Relaxed structures: NaAgSc2Te2Se2

Shear strain was applied to NaAgSc2Te2Se2 between [110] and [001]. The strain is the decrease of the right angle between them, in hundredths of a radian. Indices refer to the conventional cell of the ordered crystal (P4/mmm). Only the atoms relaxed in the strained cells.

NaAgSc2Te2Se2 (P4/mmm), relaxed in PBE+rVV10L (VASP):
{"group": "P4/mmm", "cell": {"a": 5.708, "c": 5.872}, "sites": [["Ag", "1b", 0, 0, 0.5], ["Na", "1d", 0.5, 0.5, 0.5], ["Sc", "2f", 0, 0.5, 0], ["Se", "1a", 0, 0, 0], ["Se", "1c", 0.5, 0.5, 0], ["Te", "2e", 0, 0.5, 0.5]]}

NaAgSc2Te2Se2 (P4/mmm), relaxed in LAK (VASP):
{"group": "P4/mmm", "cell": {"a": 5.8, "c": 5.966}, "sites": [["Ag", "1b", 0, 0, 0.5], ["Na", "1d", 0.5, 0.5, 0.5], ["Sc", "2f", 0, 0.5, 0], ["Se", "1a", 0, 0, 0], ["Se", "1c", 0.5, 0.5, 0], ["Te", "2e", 0, 0.5, 0.5]]}

NaAgSc2Te2Se2 (P4/mmm), relaxed in PBEsol (SIESTA):
{"group": "P4/mmm", "cell": {"a": 5.649, "c": 5.798}, "sites": [["Ag", "1b", 0, 0, 0.5], ["Na", "1d", 0.5, 0.5, 0.5], ["Sc", "2f", 0, 0.5, 0], ["Se", "1a", 0, 0, 0], ["Se", "1c", 0.5, 0.5, 0], ["Te", "2e", 0, 0.5, 0.5]]}

NaAgSc2Te2Se2 (P4/mmm), +1.8% shear strain between [110] and [001], relaxed in r2SCAN (our DFT code):
{"group": "C2/m", "cell": {"a": 8.086, "b": 8.085, "c": 5.876, "beta": 91.03}, "sites": [["Ag", "2c", 0, 0, 0.5], ["Na", "2d", 0, 0.5, 0.5], ["Sc", "4e", 0.25, 0.25, 0], ["Se", "2a", 0, 0, 0], ["Se", "2b", 0, 0.5, 0], ["Te", "4f", 0.25, 0.25, 0.5]]}

NaAgSc2Te2Se2 (P4/mmm), +1.8% shear strain between [110] and [001], relaxed in PBE (our DFT code):
{"group": "C2/m", "cell": {"a": 8.113, "b": 8.112, "c": 5.903, "beta": 91.03}, "sites": [["Ag", "2c", 0, 0, 0.5], ["Na", "2d", 0, 0.5, 0.5], ["Sc", "4e", 0.25, 0.25, 0], ["Se", "2a", 0, 0, 0], ["Se", "2b", 0, 0.5, 0], ["Te", "4f", 0.25, 0.25, 0.5]]}

NaAgSc2Te2Se2 (P4/mmm), +1.8% shear strain between [110] and [001], relaxed in LAK (VASP):
{"group": "C2/m", "cell": {"a": 8.203, "b": 8.203, "c": 5.966, "beta": 91.03}, "sites": [["Ag", "2c", 0, 0, 0.5], ["Na", "2d", 0, 0.5, 0.5], ["Sc", "4e", 0.25, 0.25, 0], ["Se", "2a", 0, 0, 0], ["Se", "2b", 0, 0.5, 0], ["Te", "4f", 0.25, 0.25, 0.5]]}

NaAgSc2Te2Se2 (P4/mmm), +1.8% shear strain between [110] and [001], relaxed in PBEsol (SIESTA):
{"group": "C2/m", "cell": {"a": 7.989, "b": 7.989, "c": 5.799, "beta": 91.03}, "sites": [["Ag", "2c", 0, 0, 0.5], ["Na", "2d", 0, 0.5, 0.5], ["Sc", "4e", 0.25, 0.25, 0], ["Se", "2a", 0, 0, 0], ["Se", "2b", 0, 0.5, 0], ["Te", "4f", 0.25, 0.25, 0.5]]}

NaAgSc2Te2Se2 (P4/mmm), +3.6% shear strain between [110] and [001], relaxed in r2SCAN (our DFT code):
{"group": "C2/m", "cell": {"a": 8.087, "b": 8.085, "c": 5.877, "beta": 92.06}, "sites": [["Ag", "2c", 0, 0, 0.5], ["Na", "2d", 0, 0.5, 0.5], ["Sc", "4e", 0.25, 0.25, 0], ["Se", "2a", 0, 0, 0], ["Se", "2b", 0, 0.5, 0], ["Te", "4f", 0.25, 0.25, 0.5]]}

NaAgSc2Te2Se2 (P4/mmm), +3.6% shear strain between [110] and [001], relaxed in PBE (our DFT code):
{"group": "C2/m", "cell": {"a": 8.114, "b": 8.112, "c": 5.904, "beta": 92.06}, "sites": [["Ag", "2c", 0, 0, 0.5], ["Na", "2d", 0, 0.5, 0.5], ["Sc", "4e", 0.25, 0.25, 0], ["Se", "2a", 0, 0, 0], ["Se", "2b", 0, 0.5, 0], ["Te", "4f", 0.25, 0.25, 0.5]]}

NaAgSc2Te2Se2 (P4/mmm), +3.6% shear strain between [110] and [001], relaxed in LAK (VASP):
{"group": "C2/m", "cell": {"a": 8.204, "b": 8.203, "c": 5.967, "beta": 92.06}, "sites": [["Ag", "2c", 0, 0, 0.5], ["Na", "2d", 0, 0.5, 0.5], ["Sc", "4e", 0.25, 0.25, 0], ["Se", "2a", 0, 0, 0], ["Se", "2b", 0, 0.5, 0], ["Te", "4f", 0.25, 0.25, 0.5]]}

NaAgSc2Te2Se2 (P4/mmm), +3.6% shear strain between [110] and [001], relaxed in PBEsol (SIESTA):
{"group": "C2/m", "cell": {"a": 7.99, "b": 7.989, "c": 5.799, "beta": 92.06}, "sites": [["Ag", "2c", 0, 0, 0.5], ["Na", "2d", 0, 0.5, 0.5], ["Sc", "4e", 0.25, 0.25, 0], ["Se", "2a", 0, 0, 0], ["Se", "2b", 0, 0.5, 0], ["Te", "4f", 0.25, 0.25, 0.5]]}

NaAgSc2Te2Se2 (P4/mmm), +5.4% shear strain between [110] and [001], relaxed in r2SCAN (our DFT code):
{"group": "C2/m", "cell": {"a": 8.088, "b": 8.085, "c": 5.878, "beta": 93.09}, "sites": [["Ag", "2c", 0, 0, 0.5], ["Na", "2d", 0, 0.5, 0.5], ["Sc", "4e", 0.25, 0.25, 0], ["Se", "2a", 0, 0, 0], ["Se", "2b", 0, 0.5, 0], ["Te", "4f", 0.25, 0.25, 0.5]]}

NaAgSc2Te2Se2 (P4/mmm), +5.4% shear strain between [110] and [001], relaxed in PBE (our DFT code):
{"group": "C2/m", "cell": {"a": 8.115, "b": 8.112, "c": 5.905, "beta": 93.09}, "sites": [["Ag", "2c", 0, 0, 0.5], ["Na", "2d", 0, 0.5, 0.5], ["Sc", "4e", 0.25, 0.25, 0], ["Se", "2a", 0, 0, 0], ["Se", "2b", 0, 0.5, 0], ["Te", "4f", 0.25, 0.25, 0.5]]}

NaAgSc2Te2Se2 (P4/mmm), +5.4% shear strain between [110] and [001], relaxed in PBE+rVV10L (VASP):
{"group": "C2/m", "cell": {"a": 8.075, "b": 8.072, "c": 5.873, "beta": 93.09}, "sites": [["Ag", "2c", 0, 0, 0.5], ["Na", "2d", 0, 0.5, 0.5], ["Sc", "4e", 0.25, 0.25, 0], ["Se", "2a", 0, 0, 0], ["Se", "2b", 0, 0.5, 0], ["Te", "4f", 0.25, 0.25, 0.5]]}

NaAgSc2Te2Se2 (P4/mmm), +5.4% shear strain between [110] and [001], relaxed in LAK (VASP):
{"group": "C2/m", "cell": {"a": 8.206, "b": 8.203, "c": 5.968, "beta": 93.09}, "sites": [["Ag", "2c", 0, 0, 0.5], ["Na", "2d", 0, 0.5, 0.5], ["Sc", "4e", 0.25, 0.25, 0], ["Se", "2a", 0, 0, 0], ["Se", "2b", 0, 0.5, 0], ["Te", "4f", 0.25, 0.25, 0.5]]}

NaAgSc2Te2Se2 (P4/mmm), +5.4% shear strain between [110] and [001], relaxed in PBEsol (SIESTA):
{"group": "C2/m", "cell": {"a": 7.991, "b": 7.989, "c": 5.801, "beta": 93.09}, "sites": [["Ag", "2c", 0, 0, 0.5], ["Na", "2d", 0, 0.5, 0.5], ["Sc", "4e", 0.25, 0.25, 0], ["Se", "2a", 0, 0, 0], ["Se", "2b", 0, 0.5, 0], ["Te", "4f", 0.25, 0.25, 0.5]]}
